Relaxed surfaces of LaMg5Sb9S11Se9 (Cm)

Miller indices refer to the conventional cell with roughly a = 12.8 Å, b = 19.6 Å, c = 8.1 Å, beta = 103.6°. A slab's termination, or an adsorbate's site, needn't be the most stable one. Unless it was free, the lattice is the bulk crystal's, which may come from another functional.

A (001) slab (2 La, 10 Mg, 22 S, 18 Sb and 18 Se atoms), relaxed in r2SCAN with the first 21 atoms held:
70
Lattice="11.7245 0 0 -4.4852 10.8327 0 0 0 28.7265" pbc="T T F"
Mg 5.11 7.646 11.902
Sb 3.186 1.103 12.348
Sb -0.2 3.366 12.348
Sb 8.251 5.439 12.358
Sb 1.869 9.704 12.358
Se 5.767 5.285 13.016
Se 2.677 7.35 13.016
Se 0.591 0.884 13.123
Se 9.012 2.913 13.097
Se -0.756 9.44 13.097
S 5.455 8.163 15.604
Se 3.786 2.088 15.662
Se 0.481 4.296 15.662
Se 8.876 6.441 15.784
Se 2.556 10.665 15.784
Sb 1.256 1.88 16.429
Sb 9.626 3.994 16.485
Sb 6.202 5.841 16.459
Sb 3.024 7.965 16.459
Sb 0.008 10.422 16.485
S 3.588 5.369 17.455
S 6.408 9.589 7.82
Se 4.81 3.613 7.867
Se 1.498 5.826 7.867
Se 8.048 1.309 8.017
Se -1.869 7.937 8.017
Sb 2.277 3.408 8.577
Sb 5.502 1.12 8.651
Sb -1.07 5.512 8.651
Sb 7.194 7.305 8.735
Sb 3.997 9.441 8.735
S 4.57 6.839 9.672
S 2.798 0.308 10.035
S -0.786 2.702 10.035
S 7.821 4.699 10.036
S 1.349 9.023 10.036
La 0.015 0.022 10.224
Mg 8.41 2.225 10.506
Mg 5.256 4.369 10.503
Mg 2.026 6.528 10.503
Mg -1.162 8.621 10.506
S 5.901 1.857 10.945
S 2.689 4.024 10.897
S -0.541 6.163 10.945
S 7.684 8.125 11.024
S 4.567 10.208 11.024
S 6.857 3.218 17.839
S 0.351 7.566 17.839
S 9.964 1.24 17.855
S -2.666 9.681 17.855
La 6.262 9.37 18.069
Mg 7.41 0.711 18.327
Mg 4.267 2.911 18.334
Mg 1.057 5.056 18.334
Mg -2.178 7.119 18.327
S 1.714 2.565 18.73
S 4.914 0.402 18.758
S -1.508 4.694 18.758
S 6.727 6.652 18.786
S 3.572 8.76 18.786
Mg 4.129 6.179 19.665
Sb 10.507 1.853 20.163
Sb 7.248 3.939 20.163
Sb 0.866 8.204 20.163
Sb -2.307 10.417 20.163
Se 4.779 3.854 20.806
Se 1.733 5.89 20.806
Se 8 1.414 20.887
Se -1.754 7.933 20.887
Se 6.834 10.226 20.943

A (010) slab (2 La, 10 Mg, 22 S, 18 Sb and 18 Se atoms), relaxed in r2SCAN:
70
Lattice="7.9753 0 0 2.8397 12.7157 0 0 0 33.3486" pbc="T T F"
Se 6.234 1.511 7.572
Se 5.075 11.233 7.688
S 8.612 4.839 7.916
S 2.518 7.837 7.966
Sb 8.701 9.357 8.04
Sb 2.44 3.296 8.094
Mg 0.242 0.039 8.161
Sb 6.894 3.166 9.379
Sb 4.261 9.635 9.47
S 10.015 10.958 9.651
S 1.113 1.815 9.81
Mg 1.571 6.293 9.846
Se 7.264 8.026 9.775
Se 3.748 4.542 9.875
S 5.909 1.957 11.655
Se 5.257 11.06 11.713
S 8.444 4.92 11.825
S 2.371 7.865 11.819
La 7.895 0.006 11.906
Mg 2.433 3.481 11.952
Sb 8.329 9.229 11.967
Sb 7.058 3.323 13.446
S 1.178 1.863 13.558
Se 3.877 4.781 13.741
Mg 1.59 6.295 13.74
Sb 4.25 9.632 13.746
Se 7.192 7.821 13.848
S 10.133 10.981 13.966
Se 5.967 1.439 15.503
Se 5.331 11.207 15.622
Sb 2.888 3.378 15.678
S 8.755 4.685 15.683
S 2.425 7.846 15.704
Sb 8.391 9.242 15.921
Mg 2.992 12.626 15.856
Sb 6.971 2.885 17.427
Mg 1.573 6.268 17.493
S 1.005 1.488 17.644
Se 3.911 4.849 17.726
Sb 4.308 9.736 17.671
S 10.175 11.043 17.666
Se 7.387 7.796 17.845
S 8.713 4.623 19.383
Se 5.772 1.463 19.501
Sb 2.83 3.274 19.603
Se 5.297 11.139 19.608
Mg 3.01 12.653 19.609
S 2.597 8.221 19.791
Sb 8.477 9.681 19.902
Sb 6.909 2.871 21.382
La 9.315 6.364 21.443
Mg 3.853 9.839 21.396
S 0.951 1.507 21.53
S 9.864 11.278 21.523
Se 3.838 4.702 21.635
S 7.329 8.314 21.693
S 2.532 8.173 23.539
Se 5.168 10.9 23.473
Mg 2.99 12.651 23.503
Se 5.844 1.668 23.574
S 8.595 4.6 23.697
Sb 2.841 3.278 23.878
Sb 8.314 9.524 23.97
Mg 1.662 6.397 25.188
Sb 7.281 2.999 25.309
Sb 3.86 9.654 25.254
S 1.098 1.479 25.383
S 10.032 11.197 25.432
Se 3.655 4.875 25.661
Se 7.654 7.869 25.777

A (10-1) slab (3 La, 15 Mg, 33 S, 27 Sb and 27 Se atoms), relaxed in r2SCAN with the first 35 atoms held:
105
Lattice="13.7136 0 0 0 19.4962 0 0 0 26.2903" pbc="T T F"
S 9.363 0 11.517
Se 6.191 1.987 11.528
Se 6.191 17.509 11.528
Se 6.205 5.947 11.666
Se 6.205 13.549 11.666
S 9.596 3.902 11.804
S 9.663 7.593 11.76
S 5.716 9.748 11.783
S 9.663 11.904 11.76
S 9.596 15.594 11.804
Mg 11.453 0 12.786
La 8.309 9.748 12.959
Sb 5.326 0 13.054
Sb 11.711 7.712 13.15
Sb 11.711 11.784 13.15
Mg 8.479 1.938 13.156
Sb 11.638 3.838 13.212
Sb 5.27 3.964 13.161
Mg 8.434 5.768 13.191
Mg 8.434 13.728 13.191
Sb 5.27 15.532 13.161
Sb 11.638 15.658 13.212
Mg 8.479 17.558 13.156
Sb 4.954 7.837 13.348
Sb 4.954 11.659 13.348
S 7.327 0 14.47
S 7.324 3.873 14.509
S 7.324 15.623 14.509
Se 10.77 1.858 14.61
Se 10.77 17.638 14.61
S 7.076 7.861 14.717
Se 10.814 9.748 14.71
S 7.076 11.635 14.717
Se 10.677 5.874 14.773
Se 10.677 13.622 14.773
Se 11.664 7.818 7.8
Se 11.664 11.678 7.8
S 1.278 2.219 7.917
Se 11.566 3.804 7.939
Se 11.566 15.693 7.939
S 1.278 17.277 7.917
S 10.972 0 8.078
S 1.311 5.977 8.14
S 1.311 13.519 8.14
S 1.591 9.748 8.546
La 13.615 0 9.032
Sb 3.234 2.038 9.316
Mg 0.11 4.106 9.301
Sb 10.69 9.748 9.299
Mg 0.11 15.391 9.301
Sb 3.234 17.458 9.316
Sb 10.692 5.837 9.363
Mg 0.191 7.907 9.398
Mg 0.191 11.59 9.398
Sb 10.692 13.659 9.363
Sb 10.372 1.935 9.701
Sb 3.154 5.975 9.655
Sb 3.154 13.522 9.655
Sb 10.372 17.561 9.701
Mg 2.779 9.748 10.548
Se 2.464 0 10.849
S 12.664 5.876 10.788
S 12.664 13.62 10.788
S 12.547 9.748 10.873
S 12.475 1.828 10.994
Se 2.369 3.79 11.033
Se 2.369 15.707 11.033
S 12.475 17.669 10.994
Se 2.234 7.441 11.586
Se 2.234 12.056 11.586
S 3.941 9.748 15.156
Se 0.837 3.884 15.326
Se 0.837 15.612 15.326
Se 0.783 7.77 15.359
Se 0.783 11.726 15.359
S 0.776 0 15.537
S 4.266 5.82 15.525
S 4.266 13.677 15.525
S 4.291 2.007 15.629
S 4.291 17.489 15.629
Mg 6.067 9.748 16.397
Sb 13.603 1.98 16.883
Sb 6.39 2.063 16.875
Sb 6.314 5.933 16.912
Sb 6.314 13.563 16.912
Sb 6.39 17.433 16.875
Sb 13.603 17.516 16.883
Sb 0.082 5.836 17.018
Mg 3.222 7.811 16.976
Sb 0.104 9.748 17.013
Mg 3.222 11.686 16.976
Sb 0.082 13.66 17.018
Mg 3.166 3.971 17.05
Mg 3.166 15.525 17.05
La 3.16 0 17.371
S 2.13 9.748 18.245
S 2.073 5.917 18.306
Se 5.535 7.938 18.281
Se 5.535 11.558 18.281
S 2.073 13.579 18.306
S 1.716 2.212 18.441
S 1.716 17.284 18.441
Se 5.429 3.907 18.521
Se 5.429 15.59 18.521
Se 5.85 0 18.593

A (101) slab (4 La, 20 Mg, 44 S, 36 Sb and 36 Se atoms), relaxed in r2SCAN with the first 70 atoms held:
140
Lattice="16.693 0 0 0 19.4962 0 0 0 30.6982" pbc="T T F"
S 13.034 7.861 13.423
Mg 15.056 9.748 13.368
S 13.034 11.635 13.423
S 12.698 0 13.53
S 12.735 3.873 13.546
S 12.735 15.623 13.546
Se 0.484 3.874 13.601
Se 0.296 7.89 13.609
Se 0.296 11.606 13.609
Se 0.484 15.622 13.601
Se 0.364 0 13.694
Sb 15.348 5.91 13.729
La 10.904 9.748 13.7
Sb 15.348 13.586 13.729
Sb 15.259 2.036 13.765
Sb 15.259 17.46 13.765
S 5.302 0 13.895
Sb 7.042 1.911 13.946
Mg 11 1.938 13.942
Mg 11.052 5.768 13.919
Mg 11.052 13.728 13.919
Sb 7.042 17.585 13.946
Mg 11 17.558 13.942
S 9.138 0 13.966
Sb 6.729 5.784 14.139
Sb 6.609 9.748 14.139
Sb 6.729 13.712 14.139
Se 4.855 7.761 14.197
Se 4.855 11.735 14.197
Se 4.971 3.801 14.274
S 9.284 3.902 14.305
S 9.214 7.593 14.344
S 9.214 11.904 14.344
S 9.284 15.594 14.305
Se 4.971 15.695 14.274
Mg 9.293 0 16.405
S 7.271 1.887 16.46
S 7.271 17.609 16.46
Se 11.226 1.858 16.646
S 6.972 5.875 16.584
Se 11.414 5.874 16.639
S 6.935 9.748 16.568
S 6.972 13.621 16.584
Se 11.414 13.622 16.639
Se 11.226 17.638 16.646
La 5.141 0 16.737
Se 11.294 9.748 16.731
Sb 9.585 3.838 16.767
Sb 9.496 7.712 16.803
Sb 9.496 11.784 16.803
Sb 9.585 15.658 16.767
S 16.232 9.748 16.933
Mg 5.289 3.98 16.956
Sb 1.279 7.837 16.983
Mg 5.237 7.81 16.98
S 3.376 9.748 17.003
Sb 1.279 11.659 16.983
Mg 5.237 11.686 16.98
Mg 5.289 15.516 16.956
Sb 0.846 0 17.176
Se 15.786 1.987 17.235
Sb 0.966 3.964 17.177
Sb 0.966 15.532 17.177
Se 15.786 17.509 17.235
S 3.521 5.846 17.342
Se 15.901 5.947 17.311
Se 15.901 13.549 17.311
S 3.521 13.65 17.342
S 3.451 2.156 17.382
S 3.451 17.341 17.382
S 16.641 0 7.84
Sb 1.493 2.057 7.909
Sb 1.493 17.439 7.909
Se 16.311 3.894 8.023
Se 16.311 15.602 8.023
Sb 1.418 5.876 8.114
Se 16.295 7.781 8.054
Sb 1.38 9.748 8.149
Se 16.295 11.715 8.054
Sb 1.418 13.62 8.114
S 2.006 2.17 10.222
S 2.006 17.326 10.222
S 1.785 5.899 10.447
S 1.785 13.597 10.447
S 1.722 9.748 10.487
La 0.177 0 10.78
S 11.092 9.748 10.843
Mg 0.118 3.986 10.91
Mg 0.082 7.81 10.949
S 14.886 9.748 10.922
Mg 0.082 11.686 10.949
Mg 0.118 15.51 10.91
Sb 12.807 7.822 10.957
Sb 12.807 11.674 10.957
Sb 12.315 0 11.124
Sb 12.42 3.936 11.123
Sb 12.42 15.56 11.123
Se 10.566 1.985 11.2
Se 10.566 17.511 11.2
S 15.018 2.091 11.282
S 15.039 5.85 11.256
Se 10.725 5.946 11.26
Se 10.725 13.55 11.26
S 15.039 13.647 11.256
S 15.018 17.405 11.282
Mg 3.499 9.748 19.409
S 1.459 7.886 19.483
S 1.459 11.61 19.483
S 1.371 0 19.555
S 1.25 3.856 19.59
Se 5.682 3.885 19.633
S 1.25 15.64 19.59
Se 5.682 15.611 19.633
Se 5.449 7.924 19.671
La 15.965 9.748 19.732
Se 5.449 11.573 19.671
Se 5.559 0 19.754
Sb 3.753 2.021 19.809
Sb 3.886 5.905 19.782
Sb 3.886 13.591 19.782
Sb 3.753 17.475 19.809
Mg 16.14 1.926 20.044
Mg 16.209 5.713 20.006
Mg 16.209 13.783 20.006
Mg 16.14 17.57 20.044
S 14.577 3.859 20.627
S 14.392 7.535 20.594
S 14.392 11.961 20.594
S 14.577 15.637 20.627
S 14.734 0 20.676
Mg 16.091 0 22.546
Se 0.257 5.958 22.734
Se 0.257 13.538 22.734
Se 0.069 9.748 22.761
Se 0.556 2.226 22.857
Sb 15.279 3.845 22.91
Sb 15.057 7.713 22.891
Sb 15.057 11.783 22.891
Sb 15.279 15.651 22.91
Se 0.556 17.27 22.857
